Relaxed structures from a DFT study of the aqueous cleavage of the Si-O bond of Si(OSiH3)2Cl-OSiH3 (a cluster model of SiO2) by water; 3 further explicit waters

They can include metastable forms and fragments. Learned potentials proposed many of the starting structures.

The reactants' complex (1 Cl, 17 H, 7 O and 4 Si atoms, singlet), relaxed in B3LYP-D4 in a continuum of water:
29
pbc="F F F"
Si -0.912 3.2 -0.194
O -0.035 1.896 0.337
Si 1.258 0.946 0.208
Cl 2.952 2.12 0.389
O 1.236 -0.143 1.382
Si 1.985 -1.212 2.401
O 1.314 0.207 -1.228
Si 1.501 0.371 -2.871
O -2.299 -0.025 1.414
O -2.292 -0.456 -1.304
O -0.331 -2.362 -0.909
O -1.151 -2.515 1.716
H -1.573 2.844 -1.47
H -1.919 3.504 0.844
H -0.001 4.349 -0.392
H 2.101 -2.525 1.731
H 3.334 -0.689 2.722
H 1.174 -1.316 3.631
H 2.885 0.811 -3.159
H 1.239 -0.954 -3.469
H 0.531 1.373 -3.369
H -1.59 0.613 1.59
H -2.334 -0.083 0.427
H -1.569 -1.131 -1.278
H -1.945 0.268 -1.847
H 0.463 -1.804 -0.899
H -0.561 -2.491 0.044
H -1.601 -1.634 1.709
H -1.862 -3.16 1.845

The products' complex (1 Cl, 17 H, 7 O and 4 Si atoms, singlet), relaxed in B3LYP-D4 in a continuum of water:
29
pbc="F F F"
Si 0.263 -3.463 -0.45
O 0.035 -1.974 0.229
Si -0.42 -0.97 1.4
Cl -1.255 -2.117 2.917
O -1.534 0.071 0.894
Si -2.984 0.517 0.246
O 1.009 0.913 -1.571
Si 0.177 -0.05 -2.628
O 0.876 -0.187 1.969
O 0.125 3.099 -0.168
O 2.858 -0.138 0.023
O 0.568 2.355 2.397
H -0.016 -4.508 0.562
H 1.666 -3.556 -0.908
H -0.661 -3.606 -1.597
H -3.92 0.827 1.351
H -3.526 -0.586 -0.58
H -2.764 1.722 -0.585
H 0.092 0.658 -3.929
H 0.88 -1.344 -2.807
H -1.2 -0.303 -2.143
H 1.737 0.519 -1.009
H -0.823 3.203 -0.343
H 0.409 2.69 1.474
H 0.399 2.317 -0.705
H 2.294 -0.186 0.827
H 3.561 0.493 0.239
H 1.369 2.807 2.705
H 0.784 0.798 2.192

An intermediate (1 Cl, 17 H, 7 O and 4 Si atoms, singlet), relaxed in B3LYP-D4 in a continuum of water:
29
pbc="F F F"
Si 2.309 -0.606 -1.159
O 0.85 -0.22 -0.496
Si -0.13 -0.479 0.777
Cl 1.366 -2.071 1.669
O 0.017 0.466 2.097
Si 0.793 0.599 3.547
O -1.328 -1.58 0.723
Si -1.713 -3.144 1.081
O 0.193 2.299 -3.194
O -0.326 2.998 -0.639
O -1.588 0.216 -2.852
O -1.317 0.761 -0.006
H 2.364 -2.04 -1.524
H 2.428 0.214 -2.389
H 3.419 -0.267 -0.24
H 2.261 0.648 3.363
H 0.333 1.879 4.138
H 0.427 -0.513 4.452
H -1.556 -3.414 2.528
H -0.891 -4.088 0.291
H -3.138 -3.307 0.707
H 1.088 1.941 -3.296
H -0.397 1.505 -3.173
H 0.489 3.187 -0.147
H -0.043 2.826 -1.579
H -1.598 0.265 -1.877
H -1.233 -0.663 -3.052
H -0.917 1.701 -0.213
H -2.159 0.888 0.462

An intermediate (1 Cl, 17 H, 7 O and 4 Si atoms, singlet), relaxed in B3LYP-D4 in a continuum of water:
29
pbc="F F F"
Si 3.738 1.311 0.14
O 2.138 1.047 -0.15
Si 0.754 0.411 0.454
Cl 1.928 0.204 2.618
O 0.582 -1.22 0.499
Si 0.502 -2.46 -0.582
O -0.109 0.634 -1.061
Si 0.472 1.304 -2.463
O -2.579 -0.06 -0.998
O -2.951 -1.429 1.007
O -0.323 1.325 1.336
O -1.834 -0.189 3.073
H 3.945 2.346 1.177
H 4.293 1.809 -1.143
H 4.441 0.061 0.507
H 0.745 -3.715 0.165
H -0.83 -2.524 -1.227
H 1.541 -2.295 -1.629
H -0.656 1.258 -3.426
H 1.603 0.522 -3.014
H 0.882 2.714 -2.269
H -2.751 -0.672 -0.102
H -2.767 -0.609 -1.78
H -3.9 -1.55 1.168
H -2.583 -0.969 1.82
H -2.439 0.381 3.572
H -1.007 1.73 0.778
H -1.588 0.208 -1.045
H -1.246 0.428 2.576

An intermediate (1 Cl, 17 H, 7 O and 4 Si atoms, singlet), relaxed in B3LYP-D4 in a continuum of water:
29
pbc="F F F"
Si -0.405 2.37 -2.805
O -0.129 1.406 -1.493
Si 1.045 0.679 -0.612
Cl 2.689 1.337 -2.106
O 1.752 1.512 0.6
Si 1.397 2.333 1.985
O -0.319 0.07 0.507
Si -1.977 0.319 0.256
O 1.461 -0.909 -0.846
O -0.668 -3.756 1.38
O -0.373 -2.961 -1.206
O 0.274 -1.47 2.349
H -0.019 1.682 -4.057
H -1.865 2.627 -2.814
H 0.321 3.654 -2.679
H 0.089 3.018 1.854
H 1.351 1.397 3.133
H 2.468 3.331 2.2
H -2.292 1.758 0.336
H -2.397 -0.267 -1.031
H -2.612 -0.408 1.377
H 0.252 -2.207 -1.106
H 2.223 -1.042 -1.43
H -1.605 -3.864 1.601
H -0.05 -2.372 2.053
H -1.163 -2.58 -1.619
H -0.649 -3.515 0.418
H -0.035 -0.593 1.304
H 1.236 -1.548 2.449
